Relaxed structures: WTeS on MoSeS

In the stack, the two sheets are strained by up to about 3% to share a cell.

The stack (Mo7S14Se7Te7W7), relaxed in r2SCAN+rVV10:
42
Lattice="8.7187 0 0 -4.3593 7.5506 0 0 0 23.9289" pbc="T T F"
Se 3.736 0.719 7.018
Se 0.623 1.798 7.018
Se 6.228 2.877 7.018
Se 3.114 3.955 7.018
Se 0 5.034 7.019
Se -3.114 6.112 7.019
Se 2.491 7.191 7.018
Mo 0 0 8.694
Mo 5.604 1.078 8.692
Mo 2.492 2.158 8.692
Mo -0.623 3.235 8.692
Mo 4.983 4.315 8.693
Mo 1.869 5.394 8.692
Mo -1.247 6.473 8.693
S 3.736 0.72 10.201
S 0.628 1.798 10.196
S 6.228 2.872 10.2
S 3.116 3.959 10.197
S -0.003 5.032 10.191
S -3.115 6.11 10.201
S 2.488 7.194 10.2
S 5.293 0.889 13.534
S -0.318 1.969 13.539
S 2.8 3.042 13.538
S 5.914 4.127 13.537
S 0.312 5.206 13.545
S 3.425 6.28 13.535
S -2.18 7.363 13.535
W 0.31 0.17 15.03
W 3.424 1.248 15.032
W 6.537 2.328 15.033
W 0.933 3.405 15.032
W 4.046 4.484 15.032
W -1.559 5.564 15.032
W 1.557 6.643 15.032
Te 3.424 6.282 16.95
Te 5.292 0.889 16.95
Te -0.312 1.968 16.951
Te 2.801 3.047 16.951
Te 5.915 4.125 16.95
Te 0.31 5.204 16.951
Te -2.181 7.361 16.95
